Relaxed structures: Pm-3m PrMg(100) on Fm-3m TaN(100)

5 cells of PrMg(100) on 8 of TaN(100), with [02-1] along [001]; the film is strained by +0.4% and +0.4% in the plane and −0.8% along its normal. The learned potential PET-MAD placed the film on the substrate, for up to three pairs of terminations. DFT then relaxed up to 6 Å on each side of the interface, with the rest of the substrate held and the rest of the film rigid, and the same atoms of each slab alone.

The interface (15 Mg, 48 N, 15 Pr and 48 Ta atoms), relaxed in r2SCAN+rVV10:
126
Lattice="6.2063 6.2063 0 -6.2063 6.2063 0 0 0 35.84" pbc="T T F"
N -0.277 3.003 6.561
N 2.826 3.003 6.561
N -3.381 6.106 6.561
N -0.277 6.106 6.561
N 2.826 6.106 6.561
N 5.929 6.106 6.561
N -0.277 9.209 6.561
N 2.826 9.209 6.561
Ta 1.272 1.448 6.922
Ta -1.831 4.551 6.922
Ta 1.272 4.551 6.922
Ta 4.376 4.551 6.922
Ta -1.831 7.654 6.922
Ta 1.272 7.654 6.922
Ta 4.376 7.654 6.922
Ta 1.272 10.757 6.922
Ta -0.238 3.025 8.848
Ta 2.865 3.025 8.848
Ta -3.341 6.128 8.848
Ta -0.238 6.128 8.848
Ta 2.865 6.128 8.848
Ta 5.969 6.128 8.848
Ta -0.238 9.231 8.848
Ta 2.865 9.231 8.848
N 1.314 1.476 9.099
N -1.789 4.58 9.099
N 1.314 4.58 9.099
N 4.418 4.579 9.099
N -1.789 7.683 9.099
N 1.314 7.683 9.099
N 4.418 7.683 9.099
N 1.314 10.786 9.099
N -0.301 3.011 11.102
N 2.802 3.011 11.102
N -3.404 6.114 11.102
N -0.301 6.114 11.102
N 2.802 6.114 11.102
N 5.905 6.114 11.102
N -0.301 9.217 11.102
N 2.802 9.217 11.102
Ta 1.259 1.462 11.313
Ta -1.844 4.565 11.313
Ta 1.259 4.565 11.313
Ta 4.362 4.565 11.313
Ta -1.844 7.668 11.313
Ta 1.259 7.668 11.313
Ta 4.362 7.668 11.313
Ta 1.259 10.771 11.313
Ta -0.041 2.988 13.291
Ta 3.039 3.135 13.272
Ta -3.131 6.079 13.289
Ta 3.049 6.088 13.3
Ta -0.04 6.19 13.307
Ta -0.022 9.163 13.286
Ta 3.058 9.309 13.279
Ta -0.02 12.384 13.294
N -4.649 7.696 13.531
N -1.674 7.712 13.509
N 4.555 7.687 13.492
N -1.541 10.794 13.525
N -1.561 4.584 13.603
N 1.43 4.601 13.567
N 1.554 7.684 13.6
N 1.456 10.786 13.559
N -0.074 2.962 15.541
N 2.879 3.14 15.47
N 3.054 6.057 15.546
N -3.159 6.111 15.589
N -0.176 6.221 15.564
N 6.085 6.154 15.594
N -0.061 9.174 15.589
N 2.988 9.258 15.565
Ta -4.655 7.711 15.716
Ta 4.471 7.726 15.664
Ta -1.771 7.79 15.714
Ta -1.671 10.644 15.684
Ta -1.625 4.529 15.799
Ta 1.356 4.645 15.808
Ta 1.506 7.659 15.803
Ta 1.461 10.783 15.777
N 4.58 7.664 17.709
Ta -3.162 9.169 17.71
Ta -0.091 3.209 17.774
N 4.562 4.608 17.823
Ta -3.318 5.974 17.816
Ta 2.865 6.181 17.759
N -1.618 7.636 17.795
Ta 0.085 9.358 17.791
Ta 2.913 9.373 17.84
Ta 0.074 12.198 17.773
N 1.409 1.494 17.89
Ta -0.016 6.069 17.861
N 1.559 4.532 18.019
N -1.674 4.625 18.1
N 1.439 7.75 18.099
N 1.473 10.781 18.676
Mg 4.596 7.602 19.779
Mg -1.829 7.496 19.926
Mg -1.532 10.559 19.93
Mg 1.216 1.796 20.058
Mg 1.691 4.695 20.133
Pr 1.306 7.84 20.717
Pr -1.401 4.384 20.785
Pr -4.763 5.038 21.129
Pr 3.944 6.142 22.339
Pr -3.067 9.111 22.321
Mg 1.006 5.212 23.262
Mg 0.37 1.622 23.384
Mg -1.921 6.344 23.544
Mg 3.04 9.094 23.548
Mg -0.326 9.963 23.607
Pr -0.706 3.944 25.632
Pr -4.429 5.185 25.632
Pr 4.259 6.426 25.632
Pr 0.536 7.667 25.632
Pr -3.188 8.909 25.632
Mg 0.538 1.459 27.62
Mg 1.78 5.183 27.62
Mg -1.944 6.424 27.62
Mg 3.021 8.907 27.62
Mg -0.703 10.148 27.62
Pr -0.704 3.938 29.488
Pr -4.428 5.179 29.488
Pr 4.261 6.42 29.488
Pr 0.537 7.661 29.488
Pr -3.187 8.903 29.488

The strained slab of Pm-3m PrMg(100) alone (15 Mg and 15 Pr atoms), relaxed in r2SCAN+rVV10:
30
Lattice="6.2063 6.2063 0 -6.2063 6.2063 0 0 0 23.04" pbc="T T F"
Mg 0.169 1.508 6.654
Mg 1.41 5.231 6.654
Mg -2.314 6.473 6.654
Mg 2.651 8.955 6.654
Mg -1.073 10.196 6.654
Pr 2.651 2.75 8.671
Pr -1.073 3.991 8.671
Pr -4.796 5.232 8.671
Pr 3.892 6.474 8.671
Pr 0.169 7.715 8.671
Mg 0.168 1.51 10.65
Mg 1.41 5.234 10.65
Mg -2.314 6.475 10.65
Mg 2.651 8.957 10.65
Mg -1.073 10.199 10.65
Pr 2.651 2.753 12.6
Pr -1.073 3.994 12.6
Pr -4.797 5.236 12.6
Pr 3.892 6.477 12.6
Pr 0.168 7.718 12.6
Mg 0.171 1.51 14.588
Mg 1.412 5.233 14.588
Mg -2.312 6.475 14.588
Mg 2.653 8.957 14.588
Mg -1.071 10.198 14.588
Pr 2.652 2.747 16.456
Pr -1.072 3.988 16.456
Pr -4.796 5.229 16.456
Pr 3.893 6.471 16.456
Pr 0.169 7.712 16.456

The interface (15 Mg, 48 N, 15 Pr and 48 Ta atoms), relaxed in r2SCAN+rVV10:
126
Lattice="6.2063 6.2063 0 -6.2063 6.2063 0 0 0 38.4" pbc="T T F"
N -0.277 3.003 7.144
N 2.826 3.003 7.144
N -3.381 6.106 7.144
N -0.277 6.106 7.144
N 2.826 6.106 7.144
N 5.929 6.106 7.144
N -0.277 9.209 7.144
N 2.826 9.209 7.144
Ta 1.272 1.448 7.505
Ta -1.831 4.551 7.505
Ta 1.272 4.551 7.505
Ta 4.376 4.551 7.505
Ta -1.831 7.654 7.505
Ta 1.272 7.654 7.505
Ta 4.376 7.654 7.505
Ta 1.272 10.757 7.505
Ta -0.238 3.025 9.43
Ta 2.865 3.025 9.43
Ta -3.341 6.128 9.43
Ta -0.238 6.128 9.43
Ta 2.865 6.128 9.43
Ta 5.969 6.128 9.43
Ta -0.238 9.231 9.43
Ta 2.865 9.231 9.43
N 1.314 1.476 9.682
N -1.789 4.58 9.682
N 1.314 4.58 9.682
N 4.418 4.579 9.682
N -1.789 7.683 9.682
N 1.314 7.683 9.682
N 4.418 7.683 9.682
N 1.314 10.786 9.682
N -0.301 3.011 11.685
N 2.802 3.011 11.685
N -3.404 6.114 11.685
N -0.301 6.114 11.685
N 2.802 6.114 11.685
N 5.905 6.114 11.685
N -0.301 9.217 11.685
N 2.802 9.217 11.685
Ta 1.259 1.462 11.896
Ta -1.844 4.565 11.896
Ta 1.259 4.565 11.896
Ta 4.362 4.565 11.896
Ta -1.844 7.668 11.896
Ta 1.259 7.668 11.896
Ta 4.362 7.668 11.896
Ta 1.259 10.771 11.896
Ta -0.045 3.161 13.862
Ta -0.062 6.124 13.866
Ta -3.129 6.249 13.859
Ta 3.072 6.249 13.864
Ta -3.143 9.246 13.864
Ta 3.048 9.244 13.871
Ta -0.048 9.338 13.867
Ta -0.085 12.31 13.872
N 1.431 1.517 14.058
N 1.446 7.727 14.127
N 1.537 10.848 14.139
N -1.661 4.631 14.162
N 1.548 4.648 14.156
N 4.541 4.619 14.18
N -1.558 7.742 14.165
N 4.644 7.756 14.156
N -0.068 3.155 16.102
N -0.104 6.109 16.136
N 6.05 6.116 16.098
N -3.207 6.206 16.11
N -3.194 9.206 16.11
Ta 1.37 1.488 16.231
N 3.033 6.255 16.174
N 2.951 9.239 16.184
N -0.071 9.304 16.186
Ta 1.471 10.86 16.335
Ta -1.69 4.615 16.391
Ta 4.5 4.606 16.41
Ta 1.499 4.656 16.358
Ta -1.587 7.735 16.375
Ta 1.376 7.683 16.354
Ta 4.607 7.747 16.36
Ta -0.189 2.969 18.275
Ta 2.899 3.141 18.271
Ta -3.088 6.215 18.28
Ta 6.179 6.21 18.282
N 1.485 1.525 18.399
Ta -3.043 3.095 18.374
Ta 2.99 5.998 18.393
Ta -0.233 6.188 18.355
Ta -0.191 9.43 18.392
N 1.451 7.75 18.468
N 1.328 4.593 18.601
N 4.53 7.628 18.647
N -1.688 7.822 18.646
N 1.52 10.843 18.55
N -1.608 4.615 18.808
N 4.531 4.648 18.832
Pr 0.398 4.339 20.974
Pr -4.084 4.961 20.979
Pr 4.779 6.687 21.037
Pr 1.397 7.721 21.006
Pr -2.052 8.602 21.021
Mg 1.298 1.559 22.942
Mg -2.291 2.918 23.113
Mg 2.686 5.111 23.172
Mg -1.218 6.327 23.174
Mg -0.055 10.227 23.198
Pr -3.702 5.27 25
Pr 5.08 6.515 25.015
Pr 1.347 7.701 24.965
Pr -2.445 8.887 25.035
Pr 0.117 3.951 25.051
Mg 1.319 1.499 26.893
Mg -2.405 2.74 26.893
Mg 2.56 5.223 26.893
Mg -1.163 6.464 26.893
Mg 0.078 10.188 26.893
Pr 0.078 3.982 28.901
Pr -3.646 5.223 28.901
Pr 5.043 6.464 28.901
Pr 1.319 7.705 28.901
Pr -2.404 8.947 28.901
Mg 1.321 1.494 30.923
Mg -2.403 2.735 30.923
Mg 2.562 5.217 30.923
Mg -1.162 6.459 30.923
Mg 0.079 10.183 30.923

The strained slab of Pm-3m PrMg(100) alone (15 Mg and 15 Pr atoms), relaxed in r2SCAN+rVV10:
30
Lattice="6.2063 6.2063 0 -6.2063 6.2063 0 0 0 23.04" pbc="T T F"
Pr 0.036 4.05 6.789
Pr -3.687 5.292 6.789
Pr 5.002 6.533 6.789
Pr 1.278 7.774 6.789
Pr -2.446 9.015 6.789
Mg 1.278 1.568 8.615
Mg -2.446 2.809 8.615
Mg 2.519 5.292 8.615
Mg -1.205 6.533 8.615
Mg 0.037 10.257 8.615
Pr 0.037 4.051 10.492
Pr -3.687 5.292 10.492
Pr 5.002 6.533 10.492
Pr 1.278 7.774 10.492
Pr -2.446 9.016 10.492
Mg 1.278 1.568 12.43
Mg -2.446 2.809 12.43
Mg 2.519 5.292 12.43
Mg -1.204 6.533 12.43
Mg 0.037 10.257 12.43
Pr 0.037 4.051 14.437
Pr -3.687 5.292 14.437
Pr 5.002 6.533 14.437
Pr 1.278 7.775 14.437
Pr -2.446 9.016 14.437
Mg 1.279 1.563 16.459
Mg -2.444 2.804 16.459
Mg 2.521 5.287 16.459
Mg -1.203 6.528 16.459
Mg 0.038 10.252 16.459
